Relaxed structures: Fm-3m MgS(100) on Fd-3m Si(100)

9 cells of MgS(100) on 8 of Si(100), with [01-1] along [001]; the film is strained by −1.1% and −1.1% in the plane and +0.9% along its normal. The learned potential PET-MAD placed the film on the substrate, for up to three pairs of terminations. DFT then relaxed up to 6 Å on each side of the interface, with the rest of the substrate held and the rest of the film rigid, and the same atoms of each slab alone.

The interface (16 H, 63 Mg, 63 S and 136 Si atoms), relaxed in r2SCAN+rVV10:
278
Lattice="7.6806 7.6806 0 -7.6806 7.6806 0 0 0 56" pbc="T T F"
H -1.917 5.5 7.338
H 1.923 5.5 7.338
H -5.758 9.34 7.338
H -1.917 9.34 7.338
H 1.923 9.34 7.338
H 5.763 9.34 7.338
H -1.917 13.18 7.338
H 1.923 13.18 7.338
H -1.926 3.691 8.488
H 1.915 3.691 8.488
H -5.766 7.531 8.488
H -1.926 7.531 8.488
H 1.915 7.531 8.488
H 5.755 7.531 8.488
H -1.926 11.371 8.488
H 1.915 11.371 8.488
Si -1.92 2.223 8.712
Si 1.92 2.223 8.712
Si -5.761 6.063 8.712
Si -1.92 6.063 8.712
Si 1.92 6.063 8.712
Si 5.76 6.063 8.712
Si -1.92 9.904 8.712
Si 1.92 9.904 8.712
Si -0.001 1.895 10.003
Si -3.842 5.736 10.003
Si -0.001 5.736 10.003
Si 3.839 5.736 10.003
Si -3.842 9.576 10.003
Si -0.001 9.576 10.003
Si 3.839 9.576 10.003
Si -0.001 13.416 10.003
Si 0 3.818 11.36
Si -3.84 7.658 11.36
Si 0 7.658 11.36
Si 3.84 7.658 11.36
Si -3.84 11.499 11.36
Si 0 11.499 11.36
Si 3.84 11.498 11.36
Si 0 15.339 11.36
Si -1.92 3.842 12.716
Si 1.92 3.842 12.716
Si -5.761 7.683 12.716
Si -1.921 7.683 12.716
Si 1.92 7.683 12.716
Si 5.76 7.683 12.716
Si -1.92 11.523 12.716
Si 1.92 11.523 12.716
Si -1.92 1.92 14.07
Si 1.92 1.92 14.07
Si -5.76 5.76 14.07
Si -1.92 5.76 14.07
Si 1.92 5.76 14.07
Si 5.76 5.76 14.07
Si -1.92 9.601 14.07
Si 1.92 9.601 14.07
Si 0 1.92 15.428
Si -3.84 5.76 15.428
Si 0 5.76 15.428
Si 3.84 5.76 15.428
Si -3.84 9.601 15.428
Si 0 9.601 15.428
Si 3.84 9.601 15.428
Si 0 13.441 15.428
Si 0 0 16.786
Si -3.84 3.84 16.786
Si 0 3.84 16.786
Si 3.84 3.84 16.786
Si -3.84 7.681 16.786
Si 0 7.681 16.786
Si 3.84 7.681 16.786
Si 0 11.521 16.786
Si -1.92 3.84 18.143
Si 1.92 3.84 18.143
Si -5.76 7.681 18.143
Si -1.92 7.681 18.143
Si 1.92 7.681 18.143
Si 5.76 7.681 18.143
Si -1.92 11.521 18.143
Si 1.92 11.521 18.143
Si -1.92 1.92 19.501
Si 1.92 1.92 19.501
Si -5.76 5.76 19.501
Si -1.92 5.76 19.501
Si 1.92 5.76 19.501
Si 5.76 5.76 19.501
Si -1.92 9.601 19.501
Si 1.92 9.601 19.501
Si 0 1.92 20.859
Si -3.84 5.76 20.859
Si 0 5.76 20.859
Si 3.84 5.76 20.859
Si -3.84 9.601 20.859
Si 0 9.601 20.859
Si 3.84 9.601 20.859
Si 0 13.441 20.859
Si 0 0 22.217
Si -3.84 3.84 22.217
Si 0 3.84 22.217
Si 3.84 3.84 22.217
Si -3.84 7.681 22.217
Si 0 7.681 22.217
Si 3.84 7.681 22.217
Si 0 11.521 22.217
Si -1.92 3.84 23.574
Si 1.92 3.84 23.574
Si -5.76 7.681 23.574
Si -1.92 7.681 23.574
Si 1.92 7.681 23.574
Si 5.76 7.681 23.574
Si -1.92 11.521 23.574
Si 1.92 11.521 23.574
Si -1.92 1.92 24.932
Si 1.92 1.92 24.932
Si -5.76 5.76 24.932
Si -1.92 5.76 24.932
Si 1.92 5.76 24.932
Si 5.76 5.76 24.932
Si -1.92 9.601 24.932
Si 1.92 9.601 24.932
Si -3.84 9.647 26.238
Si 3.837 9.638 26.233
Si 0.002 1.914 26.325
Si 3.84 5.701 26.266
Si -3.85 5.775 26.269
Si 0.004 5.764 26.309
Si 0 13.38 26.34
Si 0.006 9.63 26.363
Si 3.844 7.676 27.466
Si -3.818 7.75 27.536
Si -3.852 3.855 27.619
Si -0.022 3.849 27.691
Si 0.01 7.684 27.689
Si -3.8 11.477 27.695
Si -0.019 15.312 27.656
Si 0.01 11.519 27.869
Si -5.724 7.698 28.93
Si 2.028 7.661 28.92
Si 5.673 7.69 28.902
Si -1.983 3.847 29.006
Si 1.922 3.856 29.033
Si -1.978 7.684 28.96
Si 2.026 11.524 29.206
Si -1.972 11.443 29.258
Si -2.448 5.803 30.24
Si 2.525 5.801 30.223
Si 4.913 5.84 30.17
Si -4.834 5.877 30.17
Si 2.855 9.495 30.166
Si -5.324 9.575 30.199
Si 5.242 9.558 30.214
Si -1.409 9.419 30.444
S -5.165 6.339 32.419
S 5.26 6.36 32.421
S 2.554 9.066 32.431
S -2.525 9.029 32.602
Mg 0.054 9.002 32.708
Mg -2.4 6.352 32.783
Mg 2.522 6.355 32.776
Mg -5.052 9.09 32.784
Mg 5.302 9.085 32.755
S 0.129 1.32 32.91
S 0.051 11.581 32.919
Mg 0.056 14.117 32.919
Mg 0.059 3.9 33.037
S 0.062 6.443 33.002
Mg -2.508 11.542 32.97
Mg 2.617 11.544 32.969
S -2.518 3.869 33.091
S 2.638 3.883 33.084
Mg 0.092 1.331 35.438
Mg 0.066 11.546 35.443
Mg -2.48 3.877 35.525
Mg 2.621 3.875 35.525
Mg 0.068 6.448 35.472
S -2.536 6.481 35.495
S 2.678 6.494 35.479
S -5.003 8.937 35.491
S 5.161 8.932 35.454
Mg -2.463 8.995 35.529
S 0.089 9.006 35.491
S -2.481 11.57 35.538
S 2.618 11.559 35.53
S 0.073 14.126 35.495
S 0.071 3.873 35.612
Mg -5.04 6.437 35.627
Mg 5.184 6.434 35.62
Mg 2.628 8.996 35.606
S 0.075 1.317 38.142
S -2.485 3.877 38.142
Mg 0.075 3.877 38.142
S 2.635 3.877 38.142
S -5.046 6.438 38.142
Mg -2.485 6.438 38.142
S 0.075 6.438 38.142
Mg 2.635 6.438 38.142
S 5.195 6.438 38.142
Mg -5.046 8.998 38.142
S -2.485 8.998 38.142
Mg 0.075 8.998 38.142
S 2.635 8.998 38.142
Mg 5.195 8.998 38.142
Mg -2.485 11.558 38.142
S 0.075 11.558 38.142
Mg 2.635 11.558 38.142
Mg 0.075 14.118 38.142
Mg 0.075 1.317 40.755
Mg -2.485 3.877 40.755
S 0.075 3.877 40.755
Mg 2.635 3.877 40.755
Mg -5.046 6.438 40.755
S -2.485 6.438 40.755
Mg 0.075 6.438 40.755
S 2.635 6.438 40.755
Mg 5.195 6.438 40.755
S -5.046 8.998 40.755
Mg -2.485 8.998 40.755
S 0.075 8.998 40.755
Mg 2.635 8.998 40.755
S 5.195 8.998 40.755
S -2.485 11.558 40.755
Mg 0.075 11.558 40.755
S 2.635 11.558 40.755
S 0.075 14.118 40.755
S 0.075 1.317 43.369
S -2.485 3.877 43.369
Mg 0.075 3.877 43.369
S 2.635 3.877 43.369
S -5.046 6.438 43.369
Mg -2.485 6.438 43.369
S 0.075 6.438 43.369
Mg 2.635 6.438 43.369
S 5.195 6.438 43.369
Mg -5.046 8.998 43.369
S -2.485 8.998 43.369
Mg 0.075 8.998 43.369
S 2.635 8.998 43.369
Mg 5.195 8.998 43.369
Mg -2.485 11.558 43.369
S 0.075 11.558 43.369
Mg 2.635 11.558 43.369
Mg 0.075 14.118 43.369
S 0.075 3.875 45.949
S -2.486 6.435 45.949
S 2.635 6.435 45.949
S -5.046 8.995 45.949
S 0.075 8.995 45.949
S 5.195 8.995 45.949
S -2.486 11.555 45.949
S 2.635 11.555 45.949
S 0.075 14.116 45.949
Mg 0.075 1.316 46.033
Mg -2.485 3.876 46.033
Mg 2.635 3.876 46.033
Mg -5.045 6.436 46.033
Mg 0.075 6.436 46.033
Mg 5.195 6.436 46.033
Mg -2.485 8.996 46.033
Mg 2.635 8.996 46.033
Mg 0.075 11.557 46.033
Mg 0.073 3.876 48.471
Mg -2.487 6.436 48.471
Mg 2.634 6.436 48.471
Mg -5.047 8.996 48.471
Mg 0.074 8.996 48.471
Mg 5.194 8.996 48.471
Mg -2.487 11.556 48.471
Mg 2.634 11.556 48.471
Mg 0.074 14.117 48.471
S 0.074 1.314 48.659
S -2.486 3.874 48.659
S 2.635 3.874 48.659
S -5.046 6.435 48.659
S 0.075 6.434 48.659
S 5.195 6.434 48.659
S -2.486 8.995 48.659
S 2.635 8.995 48.659
S 0.075 11.555 48.659

The strained slab of Fm-3m MgS(100) alone (63 Mg and 63 S atoms), relaxed in r2SCAN+rVV10:
126
Lattice="7.6806 7.6806 0 -7.6806 7.6806 0 0 0 30.24" pbc="T T F"
S 0.054 1.314 7.201
S -2.506 3.874 7.201
S 2.614 3.874 7.201
S -5.067 6.434 7.201
S 0.054 6.434 7.201
S 5.174 6.434 7.201
S -2.506 8.995 7.201
S 2.614 8.995 7.201
S 0.054 11.555 7.201
Mg 0.054 3.874 7.395
Mg -2.507 6.435 7.395
Mg 2.614 6.435 7.395
Mg -5.067 8.995 7.395
Mg 0.054 8.995 7.395
Mg 5.174 8.995 7.395
Mg -2.507 11.555 7.395
Mg 2.614 11.555 7.395
Mg 0.053 14.115 7.395
Mg 0.054 1.316 9.845
Mg -2.506 3.876 9.845
Mg 2.614 3.876 9.845
Mg -5.066 6.436 9.845
Mg 0.054 6.436 9.845
Mg 5.175 6.436 9.845
Mg -2.506 8.996 9.845
Mg 2.614 8.996 9.845
Mg 0.054 11.556 9.845
S 0.054 3.876 9.911
S -2.506 6.436 9.911
S 2.614 6.436 9.911
S -5.066 8.996 9.911
S 0.054 8.996 9.911
S 5.175 8.996 9.911
S -2.506 11.556 9.911
S 2.614 11.556 9.911
S 0.054 14.117 9.911
S 0.055 1.319 12.506
S -2.506 3.879 12.506
Mg 0.055 3.879 12.506
S 2.615 3.879 12.506
S -5.066 6.44 12.506
Mg -2.506 6.44 12.506
S 0.055 6.439 12.506
Mg 2.615 6.44 12.506
S 5.175 6.439 12.506
Mg -5.066 9 12.506
S -2.506 9 12.506
Mg 0.055 9 12.506
S 2.615 9 12.506
Mg 5.175 9 12.506
Mg -2.506 11.56 12.506
S 0.055 11.56 12.506
Mg 2.615 11.56 12.506
Mg 0.055 14.12 12.506
Mg 0.055 1.319 15.12
Mg -2.506 3.879 15.12
S 0.055 3.879 15.12
Mg 2.615 3.879 15.12
Mg -5.066 6.44 15.12
S -2.506 6.44 15.12
Mg 0.055 6.439 15.12
S 2.615 6.44 15.12
Mg 5.175 6.439 15.12
S -5.066 9 15.12
Mg -2.506 9 15.12
S 0.055 9 15.12
Mg 2.615 9 15.12
S 5.175 9 15.12
S -2.506 11.56 15.12
Mg 0.055 11.56 15.12
S 2.615 11.56 15.12
S 0.055 14.12 15.12
S 0.055 1.319 17.733
S -2.506 3.879 17.733
Mg 0.055 3.879 17.733
S 2.615 3.879 17.733
S -5.066 6.44 17.733
Mg -2.506 6.44 17.733
S 0.055 6.439 17.733
Mg 2.615 6.44 17.733
S 5.175 6.439 17.733
Mg -5.066 9 17.733
S -2.506 9 17.733
Mg 0.055 9 17.733
S 2.615 9 17.733
Mg 5.175 9 17.733
Mg -2.506 11.56 17.733
S 0.055 11.56 17.733
Mg 2.615 11.56 17.733
Mg 0.055 14.12 17.733
S 0.055 3.877 20.314
S -2.506 6.437 20.314
S 2.615 6.437 20.314
S -5.066 8.997 20.314
S 0.054 8.997 20.314
S 5.175 8.997 20.314
S -2.506 11.557 20.314
S 2.615 11.557 20.314
S 0.054 14.118 20.314
Mg 0.055 1.318 20.398
Mg -2.506 3.878 20.398
Mg 2.615 3.878 20.398
Mg -5.066 6.438 20.398
Mg 0.055 6.438 20.398
Mg 5.175 6.438 20.398
Mg -2.506 8.998 20.398
Mg 2.615 8.998 20.398
Mg 0.055 11.559 20.398
Mg 0.053 3.878 22.835
Mg -2.507 6.438 22.835
Mg 2.613 6.438 22.835
Mg -5.067 8.998 22.835
Mg 0.053 8.998 22.835
Mg 5.174 8.998 22.835
Mg -2.507 11.558 22.835
Mg 2.614 11.558 22.835
Mg 0.053 14.119 22.835
S 0.054 1.316 23.024
S -2.506 3.876 23.024
S 2.615 3.876 23.024
S -5.066 6.437 23.024
S 0.054 6.437 23.024
S 5.175 6.437 23.024
S -2.506 8.997 23.024
S 2.614 8.997 23.024
S 0.054 11.557 23.024
